Relaxed structures from a DFT study of CH2 adsorbed on Ir(111) precovered with 7.8 CH3 per nm²

They can include metastable forms and reference structures, such as a clean host or a free molecule. Learned potentials proposed many of the starting structures, and made any amorphous part.

A slab (C9H26Ir96), relaxed in rev-vdW-DF2 with the first 64 atoms held:
131
Lattice="10.9144 0 0 -5.4572 9.4522 0 0 0 27.5" pbc="T T F"
Ir 1.364 0.788 6
Ir 4.093 0.788 6
Ir 6.822 0.788 6
Ir 9.55 0.788 6
Ir 0 3.151 6
Ir 2.729 3.151 6
Ir 5.457 3.151 6
Ir 8.186 3.151 6
Ir -1.364 5.514 6
Ir 1.364 5.514 6
Ir 4.093 5.514 6
Ir 6.822 5.514 6
Ir -2.729 7.877 6
Ir 0 7.877 6
Ir 2.729 7.877 6
Ir 5.457 7.877 6
Ir 0 0 8.228
Ir 2.729 0 8.228
Ir 5.457 0 8.228
Ir 8.186 0 8.228
Ir -1.364 2.363 8.228
Ir 1.364 2.363 8.228
Ir 4.093 2.363 8.228
Ir 6.822 2.363 8.228
Ir -2.729 4.726 8.228
Ir 0 4.726 8.228
Ir 2.729 4.726 8.228
Ir 5.457 4.726 8.228
Ir -4.093 7.089 8.228
Ir -1.364 7.089 8.228
Ir 1.364 7.089 8.228
Ir 4.093 7.089 8.228
Ir 0 1.575 10.456
Ir 2.729 1.575 10.456
Ir 5.457 1.575 10.456
Ir 8.186 1.575 10.456
Ir -1.364 3.938 10.456
Ir 1.364 3.938 10.456
Ir 4.093 3.938 10.456
Ir 6.822 3.938 10.456
Ir -2.729 6.301 10.456
Ir 0 6.301 10.456
Ir 2.729 6.301 10.456
Ir 5.457 6.301 10.456
Ir -4.093 8.665 10.456
Ir -1.364 8.665 10.456
Ir 1.364 8.665 10.456
Ir 4.093 8.665 10.456
Ir 1.364 0.788 12.684
Ir 4.093 0.788 12.684
Ir 6.822 0.788 12.684
Ir 9.55 0.788 12.684
Ir 0 3.151 12.684
Ir 2.729 3.151 12.684
Ir 5.457 3.151 12.684
Ir 8.186 3.151 12.684
Ir -1.364 5.514 12.684
Ir 1.364 5.514 12.684
Ir 4.093 5.514 12.684
Ir 6.822 5.514 12.684
Ir -2.729 7.877 12.684
Ir 0 7.877 12.684
Ir 2.729 7.877 12.684
Ir 5.457 7.877 12.684
Ir 0.026 0.004 14.925
Ir -1.342 2.356 14.898
Ir 4.094 2.35 14.864
Ir 6.818 2.371 14.891
Ir -2.729 4.73 14.895
Ir 0.015 4.731 14.914
Ir 2.711 4.702 14.883
Ir 5.479 4.714 14.918
Ir -1.364 7.095 14.927
Ir 1.346 7.087 14.915
Ir 4.099 7.068 14.889
Ir 6.812 7.096 14.928
Ir -0.02 9.426 14.92
Ir 2.718 9.433 14.887
Ir 1.372 2.355 14.95
Ir -2.72 9.444 14.972
Ir 8.174 1.554 17.023
Ir -1.362 3.915 17.025
Ir -2.764 6.303 17.045
Ir 2.721 6.277 17.024
Ir 4.094 8.647 17.021
Ir 5.535 1.534 17.088
Ir 4.105 3.948 17.062
Ir -0.06 1.578 17.195
Ir 2.693 1.555 17.197
Ir 6.89 3.928 17.212
Ir 1.368 3.963 17.202
Ir -0.044 6.271 17.17
Ir 5.406 6.264 17.193
Ir -4.125 8.636 17.195
Ir -1.343 8.638 17.233
Ir 1.41 8.648 17.178
C 4.205 2.378 18.29
H 2.243 1.408 18.7
C -0.721 5.877 19.149
C 1.983 8.633 19.231
C -0.469 1.718 19.279
C 7.107 3.718 19.311
C 1.701 4.137 19.298
C 4.956 6.04 19.268
C -4.288 8.544 19.306
C -1.228 8.804 19.341
H 4.279 2.428 19.387
H -0.819 4.803 19.368
H -1.695 6.339 19.372
H 3.076 8.666 19.387
H -0.963 2.667 19.534
H 4.421 5.107 19.487
H 9.788 0.903 19.608
H 7.663 2.807 19.574
H 2.508 3.478 19.634
H 1.967 5.169 19.568
H 4.34 6.878 19.619
H 5.577 8.572 19.615
H 7.008 0.068 19.717
H 4.099 0.39 19.665
H 7.636 4.586 19.73
H -3.842 7.612 19.671
H 1.615 7.712 19.706
H -0.266 8.446 19.701
H 0.48 1.658 19.824
H 6.106 3.659 19.757
H 0.784 3.856 19.823
H 5.909 6.032 19.808
H 0.034 6.305 19.826
H -2.018 8.2 19.788
H -3.762 9.392 19.755

A slab (C9H26Ir96), relaxed in rev-vdW-DF2 with the first 64 atoms held:
131
Lattice="10.9144 0 0 -5.4572 9.4522 0 0 0 27.5" pbc="T T F"
Ir 1.364 0.788 6
Ir 4.093 0.788 6
Ir 6.822 0.788 6
Ir 9.55 0.788 6
Ir 0 3.151 6
Ir 2.729 3.151 6
Ir 5.457 3.151 6
Ir 8.186 3.151 6
Ir -1.364 5.514 6
Ir 1.364 5.514 6
Ir 4.093 5.514 6
Ir 6.822 5.514 6
Ir -2.729 7.877 6
Ir 0 7.877 6
Ir 2.729 7.877 6
Ir 5.457 7.877 6
Ir 0 0 8.228
Ir 2.729 0 8.228
Ir 5.457 0 8.228
Ir 8.186 0 8.228
Ir -1.364 2.363 8.228
Ir 1.364 2.363 8.228
Ir 4.093 2.363 8.228
Ir 6.822 2.363 8.228
Ir -2.729 4.726 8.228
Ir 0 4.726 8.228
Ir 2.729 4.726 8.228
Ir 5.457 4.726 8.228
Ir -4.093 7.089 8.228
Ir -1.364 7.089 8.228
Ir 1.364 7.089 8.228
Ir 4.093 7.089 8.228
Ir 0 1.575 10.456
Ir 2.729 1.575 10.456
Ir 5.457 1.575 10.456
Ir 8.186 1.575 10.456
Ir -1.364 3.938 10.456
Ir 1.364 3.938 10.456
Ir 4.093 3.938 10.456
Ir 6.822 3.938 10.456
Ir -2.729 6.301 10.456
Ir 0 6.301 10.456
Ir 2.729 6.301 10.456
Ir 5.457 6.301 10.456
Ir -4.093 8.665 10.456
Ir -1.364 8.665 10.456
Ir 1.364 8.665 10.456
Ir 4.093 8.665 10.456
Ir 1.364 0.788 12.684
Ir 4.093 0.788 12.684
Ir 6.822 0.788 12.684
Ir 9.55 0.788 12.684
Ir 0 3.151 12.684
Ir 2.729 3.151 12.684
Ir 5.457 3.151 12.684
Ir 8.186 3.151 12.684
Ir -1.364 5.514 12.684
Ir 1.364 5.514 12.684
Ir 4.093 5.514 12.684
Ir 6.822 5.514 12.684
Ir -2.729 7.877 12.684
Ir 0 7.877 12.684
Ir 2.729 7.877 12.684
Ir 5.457 7.877 12.684
Ir 2.72 0.007 14.917
Ir 5.472 0.007 14.892
Ir 1.371 2.338 14.919
Ir 9.553 2.325 14.934
Ir 4.114 2.366 14.885
Ir 6.836 2.371 14.919
Ir -0.001 4.724 14.883
Ir 2.731 4.712 14.895
Ir 5.447 4.702 14.929
Ir 8.174 4.707 14.879
Ir -4.101 7.106 14.885
Ir -1.354 7.091 14.87
Ir 1.362 7.102 14.928
Ir 4.084 7.112 14.9
Ir -0.002 0.004 14.966
Ir 8.192 0.003 14.966
Ir -1.371 3.933 17.021
Ir 1.328 3.947 17.021
Ir -2.722 6.297 17.001
Ir 2.708 6.299 17.045
Ir 5.449 6.307 17.016
Ir -1.353 8.617 17.024
Ir 5.502 1.566 17.09
Ir 2.728 1.541 17.194
Ir 0.017 1.614 17.223
Ir 8.175 1.592 17.203
Ir 6.851 4.001 17.187
Ir -0.032 6.256 17.175
Ir -4.055 8.614 17.202
Ir 4.097 8.629 17.198
Ir 1.312 8.657 17.192
Ir 4.047 4.014 17.317
C 4.211 2.299 18.378
H 2.441 1.119 18.679
C -0.323 5.797 19.234
C 8.098 1.758 19.308
C 0.176 2.029 19.31
C 6.812 4.48 19.257
C 3.442 4.705 19.255
H 3.009 5.729 19.278
C 4.162 8.18 19.27
C -3.665 8.359 19.286
C 0.86 8.609 19.271
H -0.922 4.885 19.394
H 4.256 2.234 19.474
H 6.278 5.422 19.45
H 4.722 7.258 19.482
H -2.588 8.441 19.509
H -0.223 8.677 19.464
H 7.057 1.828 19.636
H 1.218 2.111 19.642
H 8.623 2.656 19.64
H -0.326 2.968 19.569
H -4.008 7.379 19.639
H 2.678 4.03 19.668
H 7.83 4.585 19.656
H 0.651 5.643 19.72
H -0.858 6.628 19.713
H 1.22 7.67 19.703
H 3.148 8.065 19.663
H 6.799 0 19.764
H 8.571 0.878 19.751
H 6.292 3.672 19.787
H 4.668 8.999 19.79
H -4.193 9.148 19.837
H -0.311 1.218 19.861
H 4.33 4.718 19.901

A slab (C9H26Ir96), relaxed in rev-vdW-DF2 with the first 64 atoms held:
131
Lattice="10.9144 0 0 -5.4572 9.4522 0 0 0 27.5" pbc="T T F"
Ir 1.364 0.788 6
Ir 4.093 0.788 6
Ir 6.822 0.788 6
Ir 9.55 0.788 6
Ir 0 3.151 6
Ir 2.729 3.151 6
Ir 5.457 3.151 6
Ir 8.186 3.151 6
Ir -1.364 5.514 6
Ir 1.364 5.514 6
Ir 4.093 5.514 6
Ir 6.822 5.514 6
Ir -2.729 7.877 6
Ir 0 7.877 6
Ir 2.729 7.877 6
Ir 5.457 7.877 6
Ir 0 0 8.228
Ir 2.729 0 8.228
Ir 5.457 0 8.228
Ir 8.186 0 8.228
Ir -1.364 2.363 8.228
Ir 1.364 2.363 8.228
Ir 4.093 2.363 8.228
Ir 6.822 2.363 8.228
Ir -2.729 4.726 8.228
Ir 0 4.726 8.228
Ir 2.729 4.726 8.228
Ir 5.457 4.726 8.228
Ir -4.093 7.089 8.228
Ir -1.364 7.089 8.228
Ir 1.364 7.089 8.228
Ir 4.093 7.089 8.228
Ir 0 1.575 10.456
Ir 2.729 1.575 10.456
Ir 5.457 1.575 10.456
Ir 8.186 1.575 10.456
Ir -1.364 3.938 10.456
Ir 1.364 3.938 10.456
Ir 4.093 3.938 10.456
Ir 6.822 3.938 10.456
Ir -2.729 6.301 10.456
Ir 0 6.301 10.456
Ir 2.729 6.301 10.456
Ir 5.457 6.301 10.456
Ir -4.093 8.665 10.456
Ir -1.364 8.665 10.456
Ir 1.364 8.665 10.456
Ir 4.093 8.665 10.456
Ir 1.364 0.788 12.684
Ir 4.093 0.788 12.684
Ir 6.822 0.788 12.684
Ir 9.55 0.788 12.684
Ir 0 3.151 12.684
Ir 2.729 3.151 12.684
Ir 5.457 3.151 12.684
Ir 8.186 3.151 12.684
Ir -1.364 5.514 12.684
Ir 1.364 5.514 12.684
Ir 4.093 5.514 12.684
Ir 6.822 5.514 12.684
Ir -2.729 7.877 12.684
Ir 0 7.877 12.684
Ir 2.729 7.877 12.684
Ir 5.457 7.877 12.684
Ir 0.009 0.004 14.893
Ir -1.371 2.379 14.914
Ir 1.366 2.395 14.893
Ir 4.105 2.377 14.908
Ir 6.835 2.359 14.876
Ir -2.72 4.728 14.907
Ir 5.449 4.726 14.928
Ir 1.378 7.048 14.93
Ir -4.093 7.101 14.925
Ir -1.348 7.072 14.905
Ir 4.098 7.059 14.924
Ir 0.004 9.444 14.876
Ir 2.743 9.449 14.888
Ir -2.724 9.45 14.906
Ir 0.007 4.729 14.968
Ir 2.731 4.725 14.968
Ir -0.008 1.593 17.039
Ir 2.689 1.611 17.007
Ir 6.815 3.875 17.018
Ir -2.703 6.356 17.038
Ir 1.403 8.641 17.006
Ir 4.132 8.666 17.032
Ir 5.455 1.537 17.117
Ir -1.357 8.69 17.119
Ir 8.186 1.517 17.178
Ir -1.423 3.934 17.178
Ir 1.356 3.93 17.212
Ir 4.129 3.899 17.224
Ir -0.013 6.341 17.207
Ir 2.773 6.333 17.196
Ir 5.532 6.288 17.158
Ir -4.096 8.729 17.205
C 4.69 0.431 18.691
C -1.939 3.96 19.241
C 6.254 6.13 19.151
C 3.047 6.829 19.243
H 3.875 0.876 19.283
C 8.066 1.061 19.253
C 4.382 3.554 19.303
C 1.346 3.731 19.319
H -3.592 6.398 19.28
C -0.204 6.682 19.294
C -4.094 9.11 19.294
H 5.457 0.024 19.366
H 7.634 0.067 19.445
H 7.896 3.834 19.416
H 3.589 7.781 19.39
H 1.584 0.71 19.522
H 5.4 3.216 19.544
H 6.127 5.12 19.546
H 1.704 2.739 19.623
H -1.251 6.825 19.593
H 0.335 7.588 19.592
H 9.078 1.076 19.685
H 7.433 1.809 19.748
H 3.69 2.784 19.654
H -1.43 3.124 19.731
H 0.331 3.852 19.697
H -1.635 4.907 19.689
H 3.636 6.049 19.73
H 5.675 6.845 19.748
H 2.073 6.915 19.73
H -5.082 8.879 19.717
H 1.999 4.494 19.754
H 4.173 4.48 19.848
H 0.222 5.82 19.816
H -3.327 8.482 19.77

A slab (C9H26Ir96), relaxed in rev-vdW-DF2 with the first 64 atoms held:
131
Lattice="10.9144 0 0 -5.4572 9.4522 0 0 0 27.5" pbc="T T F"
Ir 1.364 0.788 6
Ir 4.093 0.788 6
Ir 6.822 0.788 6
Ir 9.55 0.788 6
Ir 0 3.151 6
Ir 2.729 3.151 6
Ir 5.457 3.151 6
Ir 8.186 3.151 6
Ir -1.364 5.514 6
Ir 1.364 5.514 6
Ir 4.093 5.514 6
Ir 6.822 5.514 6
Ir -2.729 7.877 6
Ir 0 7.877 6
Ir 2.729 7.877 6
Ir 5.457 7.877 6
Ir 0 0 8.228
Ir 2.729 0 8.228
Ir 5.457 0 8.228
Ir 8.186 0 8.228
Ir -1.364 2.363 8.228
Ir 1.364 2.363 8.228
Ir 4.093 2.363 8.228
Ir 6.822 2.363 8.228
Ir -2.729 4.726 8.228
Ir 0 4.726 8.228
Ir 2.729 4.726 8.228
Ir 5.457 4.726 8.228
Ir -4.093 7.089 8.228
Ir -1.364 7.089 8.228
Ir 1.364 7.089 8.228
Ir 4.093 7.089 8.228
Ir 0 1.575 10.456
Ir 2.729 1.575 10.456
Ir 5.457 1.575 10.456
Ir 8.186 1.575 10.456
Ir -1.364 3.938 10.456
Ir 1.364 3.938 10.456
Ir 4.093 3.938 10.456
Ir 6.822 3.938 10.456
Ir -2.729 6.301 10.456
Ir 0 6.301 10.456
Ir 2.729 6.301 10.456
Ir 5.457 6.301 10.456
Ir -4.093 8.665 10.456
Ir -1.364 8.665 10.456
Ir 1.364 8.665 10.456
Ir 4.093 8.665 10.456
Ir 1.364 0.788 12.684
Ir 4.093 0.788 12.684
Ir 6.822 0.788 12.684
Ir 9.55 0.788 12.684
Ir 0 3.151 12.684
Ir 2.729 3.151 12.684
Ir 5.457 3.151 12.684
Ir 8.186 3.151 12.684
Ir -1.364 5.514 12.684
Ir 1.364 5.514 12.684
Ir 4.093 5.514 12.684
Ir 6.822 5.514 12.684
Ir -2.729 7.877 12.684
Ir 0 7.877 12.684
Ir 2.729 7.877 12.684
Ir 5.457 7.877 12.684
Ir 0.009 0.006 14.889
Ir -1.37 2.378 14.914
Ir 1.368 2.394 14.895
Ir 4.104 2.374 14.906
Ir 6.834 2.358 14.87
Ir -2.714 4.727 14.913
Ir 5.45 4.724 14.916
Ir 1.373 7.046 14.931
Ir -4.09 7.104 14.919
Ir -1.354 7.063 14.932
Ir 4.096 7.063 14.917
Ir -2.721 9.447 14.905
Ir 0.002 9.439 14.878
Ir 2.74 9.45 14.886
Ir 0.006 4.727 14.973
Ir 2.731 4.725 14.97
Ir -0.011 1.59 17.036
Ir 2.694 1.608 17.007
Ir 6.815 3.852 17.004
Ir 1.408 8.639 17.01
Ir 4.124 8.67 17.027
Ir 5.457 1.534 17.125
Ir 5.525 6.293 17.123
Ir -2.715 6.358 17.078
Ir -1.356 8.693 17.125
Ir 8.181 1.519 17.183
Ir -1.411 3.924 17.183
Ir 1.365 3.923 17.21
Ir 4.14 3.903 17.222
Ir 0.003 6.337 17.207
Ir 2.791 6.331 17.2
Ir -4.104 8.744 17.202
C 4.652 0.453 18.697
C 6.576 6.065 18.955
H -3.212 6.292 19.017
H 3.833 0.924 19.268
C 8.043 1.081 19.259
C 1.401 3.623 19.304
C 4.462 3.661 19.308
C -1.808 3.917 19.267
C -0.066 6.685 19.299
C 3.061 6.731 19.274
C -4.16 9.082 19.297
H 5.395 0.033 19.394
H 6.475 5.068 19.39
H 7.531 0.127 19.456
H 1.41 0.693 19.548
H 5.483 3.32 19.532
H 8.038 3.811 19.485
H 2.843 7.778 19.52
H 1.713 2.602 19.564
H 4.084 6.52 19.599
H 6.164 6.824 19.631
H -1.089 6.901 19.637
H 0.565 7.538 19.579
H 9.055 1.017 19.686
H 3.776 2.909 19.707
H -1.299 3.059 19.718
H 0.409 3.788 19.721
H -1.454 4.848 19.716
H 5.786 8.752 19.703
H 7.47 1.873 19.758
H 2.113 4.317 19.754
H 4.279 4.619 19.807
H 0.314 5.79 19.801
H 2.362 6.096 19.827
H -3.337 8.528 19.771

A slab (C9H26Ir96), relaxed in rev-vdW-DF2 with the first 64 atoms held:
131
Lattice="10.9144 0 0 -5.4572 9.4522 0 0 0 27.5" pbc="T T F"
Ir 1.364 0.788 6
Ir 4.093 0.788 6
Ir 6.822 0.788 6
Ir 9.55 0.788 6
Ir 0 3.151 6
Ir 2.729 3.151 6
Ir 5.457 3.151 6
Ir 8.186 3.151 6
Ir -1.364 5.514 6
Ir 1.364 5.514 6
Ir 4.093 5.514 6
Ir 6.822 5.514 6
Ir -2.729 7.877 6
Ir 0 7.877 6
Ir 2.729 7.877 6
Ir 5.457 7.877 6
Ir 0 0 8.228
Ir 2.729 0 8.228
Ir 5.457 0 8.228
Ir 8.186 0 8.228
Ir -1.364 2.363 8.228
Ir 1.364 2.363 8.228
Ir 4.093 2.363 8.228
Ir 6.822 2.363 8.228
Ir -2.729 4.726 8.228
Ir 0 4.726 8.228
Ir 2.729 4.726 8.228
Ir 5.457 4.726 8.228
Ir -4.093 7.089 8.228
Ir -1.364 7.089 8.228
Ir 1.364 7.089 8.228
Ir 4.093 7.089 8.228
Ir 0 1.575 10.456
Ir 2.729 1.575 10.456
Ir 5.457 1.575 10.456
Ir 8.186 1.575 10.456
Ir -1.364 3.938 10.456
Ir 1.364 3.938 10.456
Ir 4.093 3.938 10.456
Ir 6.822 3.938 10.456
Ir -2.729 6.301 10.456
Ir 0 6.301 10.456
Ir 2.729 6.301 10.456
Ir 5.457 6.301 10.456
Ir -4.093 8.665 10.456
Ir -1.364 8.665 10.456
Ir 1.364 8.665 10.456
Ir 4.093 8.665 10.456
Ir 1.364 0.788 12.684
Ir 4.093 0.788 12.684
Ir 6.822 0.788 12.684
Ir 9.55 0.788 12.684
Ir 0 3.151 12.684
Ir 2.729 3.151 12.684
Ir 5.457 3.151 12.684
Ir 8.186 3.151 12.684
Ir -1.364 5.514 12.684
Ir 1.364 5.514 12.684
Ir 4.093 5.514 12.684
Ir 6.822 5.514 12.684
Ir -2.729 7.877 12.684
Ir 0 7.877 12.684
Ir 2.729 7.877 12.684
Ir 5.457 7.877 12.684
Ir -1.347 2.368 14.883
Ir 1.381 2.357 14.89
Ir 4.096 2.35 14.903
Ir 6.818 2.353 14.881
Ir -2.706 4.741 14.886
Ir -0.006 4.733 14.917
Ir 2.72 4.736 14.909
Ir 5.459 4.75 14.885
Ir -4.089 7.104 14.933
Ir -1.34 7.103 14.939
Ir 1.369 7.066 14.93
Ir -2.722 9.435 14.937
Ir 2.74 9.421 14.903
Ir 5.468 9.42 14.927
Ir -0.007 9.451 14.925
Ir 4.101 7.085 14.96
Ir -0.013 1.558 17.02
Ir 8.195 1.562 17.008
Ir 6.848 3.944 17.003
Ir 4.139 3.963 17.012
Ir -2.701 6.304 17.047
Ir 1.368 8.661 17.046
Ir 2.741 1.607 17.134
Ir 1.39 3.9 17.129
Ir 5.507 1.622 17.174
Ir -1.382 3.888 17.163
Ir 0 6.254 17.18
Ir 2.741 6.277 17.2
Ir 5.522 6.271 17.191
Ir -4.078 8.682 17.201
Ir -1.328 8.705 17.181
Ir 4.064 8.688 17.192
C 2.103 2.776 18.72
C 5.817 2.113 19.224
C -1.658 3.383 19.217
H 2.892 3.241 19.337
C 5.924 5.906 19.251
C -0.24 6.057 19.275
C 2.716 6.132 19.312
C -4.039 8.848 19.312
C -1.081 8.895 19.278
C 3.67 9.054 19.252
H 1.33 2.323 19.365
H 8.661 2.468 19.372
H 6.394 3.04 19.377
H 7.001 5.807 19.466
H -1.303 6.081 19.548
H 2.594 9.146 19.474
H 1.93 0.309 19.624
H 3.946 0.384 19.626
H 9.623 0.524 19.584
H 5.426 4.987 19.59
H 0.192 5.118 19.627
H 2.194 5.225 19.625
H -0.018 8.87 19.552
H 6.366 1.297 19.714
H 4.837 2.242 19.705
H -0.676 3.231 19.687
H -2.185 4.207 19.717
H 3.731 6.109 19.703
H 0.269 6.897 19.749
H 2.193 7.002 19.718
H -3.506 7.985 19.722
H -5.054 8.859 19.702
H 5.548 6.765 19.817
H -1.591 8.058 19.757
H 4.057 8.199 19.818

A slab (C8H24Ir96), relaxed in rev-vdW-DF2 with the first 64 atoms held:
128
Lattice="10.9144 0 0 -5.4572 9.4522 0 0 0 27.5" pbc="T T F"
Ir 1.364 0.788 6
Ir 4.093 0.788 6
Ir 6.822 0.788 6
Ir 9.55 0.788 6
Ir 0 3.151 6
Ir 2.729 3.151 6
Ir 5.457 3.151 6
Ir 8.186 3.151 6
Ir -1.364 5.514 6
Ir 1.364 5.514 6
Ir 4.093 5.514 6
Ir 6.822 5.514 6
Ir -2.729 7.877 6
Ir 0 7.877 6
Ir 2.729 7.877 6
Ir 5.457 7.877 6
Ir 0 0 8.228
Ir 2.729 0 8.228
Ir 5.457 0 8.228
Ir 8.186 0 8.228
Ir -1.364 2.363 8.228
Ir 1.364 2.363 8.228
Ir 4.093 2.363 8.228
Ir 6.822 2.363 8.228
Ir -2.729 4.726 8.228
Ir 0 4.726 8.228
Ir 2.729 4.726 8.228
Ir 5.457 4.726 8.228
Ir -4.093 7.089 8.228
Ir -1.364 7.089 8.228
Ir 1.364 7.089 8.228
Ir 4.093 7.089 8.228
Ir 0 1.575 10.456
Ir 2.729 1.575 10.456
Ir 5.457 1.575 10.456
Ir 8.186 1.575 10.456
Ir -1.364 3.938 10.456
Ir 1.364 3.938 10.456
Ir 4.093 3.938 10.456
Ir 6.822 3.938 10.456
Ir -2.729 6.301 10.456
Ir 0 6.301 10.456
Ir 2.729 6.301 10.456
Ir 5.457 6.301 10.456
Ir -4.093 8.665 10.456
Ir -1.364 8.665 10.456
Ir 1.364 8.665 10.456
Ir 4.093 8.665 10.456
Ir 1.364 0.788 12.684
Ir 4.093 0.788 12.684
Ir 6.822 0.788 12.684
Ir 9.55 0.788 12.684
Ir 0 3.151 12.684
Ir 2.729 3.151 12.684
Ir 5.457 3.151 12.684
Ir 8.186 3.151 12.684
Ir -1.364 5.514 12.684
Ir 1.364 5.514 12.684
Ir 4.093 5.514 12.684
Ir 6.822 5.514 12.684
Ir -2.729 7.877 12.684
Ir 0 7.877 12.684
Ir 2.729 7.877 12.684
Ir 5.457 7.877 12.684
Ir -1.363 2.371 14.918
Ir 1.364 2.394 14.9
Ir 4.096 2.387 14.898
Ir 6.841 2.363 14.877
Ir -2.714 4.722 14.895
Ir 5.45 4.732 14.932
Ir 1.384 7.047 14.934
Ir -1.348 7.066 14.898
Ir 4.099 7.058 14.933
Ir 6.815 7.095 14.927
Ir 0.013 9.44 14.865
Ir 2.75 9.445 14.894
Ir -5.447 9.45 14.895
Ir -2.737 9.45 14.894
Ir 0.015 4.724 14.968
Ir 2.733 4.726 14.97
Ir 5.474 1.534 17.019
Ir 0.005 1.579 17.045
Ir 2.744 1.572 17.024
Ir 6.835 3.904 17.024
Ir -2.707 6.324 17.031
Ir -1.348 8.684 17.027
Ir 1.364 8.662 17.022
Ir 4.138 8.665 17.043
Ir 8.183 1.515 17.191
Ir -1.409 3.925 17.181
Ir 1.365 3.917 17.208
Ir 4.137 3.878 17.202
Ir -0.019 6.346 17.206
Ir 2.766 6.33 17.197
Ir 5.522 6.293 17.183
Ir -4.068 8.715 17.203
C 4.388 3.339 19.249
C -1.95 3.976 19.238
C 6.068 6.187 19.233
C 8 1.058 19.261
C 1.34 3.728 19.318
C 2.984 6.744 19.266
C -0.277 6.786 19.272
C -3.875 9.112 19.283
H 7.51 0.089 19.445
H 7.875 3.916 19.404
H 7.156 6.267 19.398
H 2.06 0.63 19.486
H 3.86 2.41 19.505
H 5.448 3.199 19.512
H -1.338 6.883 19.545
H 0.215 7.731 19.546
H 3.519 7.69 19.451
H 1.732 2.752 19.631
H 9.004 1.023 19.711
H 7.397 1.839 19.743
H -1.494 3.112 19.734
H 0.318 3.822 19.687
H -1.596 4.905 19.688
H 5.735 5.239 19.664
H 3.564 5.943 19.734
H 1.998 6.813 19.73
H 5.589 7.025 19.749
H -3.259 8.329 19.744
H -4.875 9.124 19.742
H 1.958 4.52 19.751
H 0.17 5.959 19.839
H 3.969 4.151 19.858
